Relaxed structures from a DFT study of N in place of O at the 180° domain wall on (010) in polar orthorhombic (Pca21) HfO2

They can include metastable forms and reference structures, such as a clean host or a free molecule. Learned potentials proposed many of the starting structures, and made any amorphous part.

The defect with the wall at one place (Hf56NO111, charge -1), relaxed in r2SCAN+rVV10:
168
Lattice="5.0433 5.2312 0 -5.0433 5.2312 0 -0.0003 0.0004 35.0607" pbc="T T T"
O 1.186 1.247 0.224
O 1.186 6.478 0.224
O -1.336 6.6 0.225
O 3.707 6.6 0.225
Hf 2.487 5.051 1.15
Hf -0.035 2.795 1.15
Hf -2.556 5.051 1.15
Hf -0.035 8.026 1.15
O 1.84 3.281 2.107
O -0.682 4.565 2.107
O 4.361 4.565 2.107
O 1.84 8.512 2.107
O -0.671 1.944 2.875
O -3.193 5.9 2.875
O 1.85 5.9 2.875
O -0.671 7.176 2.875
Hf -0.01 0.172 3.841
Hf -0.01 5.403 3.841
Hf -2.532 7.672 3.84
Hf 2.511 7.672 3.84
O -1.268 3.844 4.787
O -3.79 4 4.787
O 1.254 4 4.787
O -1.268 9.075 4.787
O 1.246 1.385 5.202
O -1.276 6.459 5.202
O 3.767 6.459 5.202
O 1.246 6.616 5.202
Hf -0.012 2.786 6.172
Hf -2.533 5.058 6.173
Hf 2.51 5.057 6.172
Hf -0.012 8.017 6.173
O 1.828 3.297 7.136
O -0.694 4.546 7.136
O 4.349 4.546 7.136
O 1.827 8.528 7.136
O -0.701 1.923 7.861
O -3.222 5.918 7.862
O 1.82 5.918 7.861
O -0.701 7.155 7.862
Hf -0.014 0.166 8.861
Hf -0.013 5.398 8.861
Hf -2.535 7.677 8.862
Hf 2.508 7.674 8.86
O -1.263 3.834 9.8
O -3.786 4.005 9.802
O 1.259 4.008 9.801
O -1.263 9.065 9.802
O 1.241 1.388 10.206
O -1.28 6.454 10.208
O 3.762 6.452 10.205
O 1.242 6.619 10.208
Hf -0.013 2.783 11.197
Hf -2.532 5.055 11.196
Hf 2.509 5.06 11.202
Hf -0.01 8.014 11.2
O 1.823 3.294 12.147
O -0.695 4.546 12.148
O 4.346 4.543 12.149
O 1.825 8.526 12.152
O -0.72 1.913 12.864
O -3.229 5.918 12.867
O 1.806 5.92 12.877
O -0.71 7.151 12.877
Hf -0.019 0.168 13.883
Hf -0.03 5.393 13.892
Hf -2.541 7.679 13.88
Hf 2.501 7.68 13.892
O -1.252 3.819 14.803
O -3.803 4.001 14.82
O 1.255 4.011 14.811
O -1.277 9.078 14.812
O 1.228 1.403 15.19
O -1.289 6.468 15.237
O 3.756 6.454 15.227
O 1.229 6.613 15.229
Hf -0.009 2.777 16.214
Hf 2.491 5.062 16.217
Hf -0.023 8.024 16.207
Hf -2.553 5.076 16.259
O -0.672 4.556 17.147
O 1.814 3.324 17.159
O 4.316 4.543 17.165
O 1.82 8.491 17.151
O -0.766 1.95 17.903
N -3.236 5.922 17.927
O 1.796 5.905 17.923
O -0.666 7.191 17.936
Hf 0.007 0.202 18.846
Hf -0.063 5.406 18.884
Hf -2.573 7.63 18.867
Hf 2.461 7.669 18.89
O -1.319 3.865 19.839
O 1.198 3.986 19.839
O -1.307 9.089 19.868
O 1.205 9.202 19.857
O 1.214 1.377 20.341
O -1.295 6.477 20.289
O 3.739 6.497 20.274
O 1.214 6.593 20.274
Hf -0.047 2.799 21.2
Hf -2.571 5.061 21.194
Hf 2.494 5.051 21.177
Hf -0.048 8.03 21.193
O 1.824 3.299 22.189
O -0.7 4.569 22.181
O 4.352 4.566 22.191
O 1.831 8.521 22.182
O -0.68 1.961 22.965
O -3.198 5.89 22.971
O 1.839 5.897 22.951
O -0.685 7.193 22.963
Hf -0.035 0.184 23.889
Hf -0.035 5.417 23.88
Hf -2.559 7.671 23.883
Hf 2.484 7.666 23.881
O 1.191 3.872 24.84
O -1.33 3.983 24.838
O 3.712 3.983 24.842
O 1.191 9.1 24.839
O 1.222 1.377 25.298
O -1.298 6.478 25.295
O 3.743 6.478 25.296
O 1.222 6.605 25.292
Hf -0.082 2.799 26.194
Hf -2.602 5.055 26.192
Hf 2.439 5.055 26.194
Hf -0.082 8.027 26.194
O -1.955 3.287 27.175
O 3.089 3.287 27.176
O 0.567 4.565 27.176
O 0.567 9.796 27.175
O 0.547 1.954 27.948
O -1.974 5.898 27.947
O 3.07 5.898 27.947
O 0.549 7.184 27.946
Hf -0.107 0.178 28.884
Hf -0.107 5.41 28.885
Hf -2.629 7.673 28.884
Hf 2.415 7.673 28.884
O 1.161 3.855 29.85
O -1.36 3.996 29.85
O 3.683 3.996 29.85
O 1.161 9.086 29.849
O 1.153 1.237 30.277
O 1.153 6.468 30.277
O -1.369 6.614 30.277
O 3.674 6.613 30.277
Hf -0.105 2.792 31.212
Hf -2.626 5.058 31.211
Hf 2.417 5.058 31.211
Hf -0.105 8.023 31.212
O -1.968 3.287 32.179
O 3.075 3.287 32.179
O 0.553 4.563 32.179
O 0.554 9.794 32.18
O 0.56 1.953 32.951
O -1.962 5.896 32.951
O 3.082 5.896 32.951
O 0.56 7.184 32.951
Hf -0.085 0.181 33.903
Hf -0.085 5.412 33.903
Hf -2.607 7.667 33.902
Hf 2.437 7.667 33.902
O -1.306 3.863 34.831
O -3.828 3.984 34.832
O 1.216 3.984 34.832
O -1.306 9.094 34.831
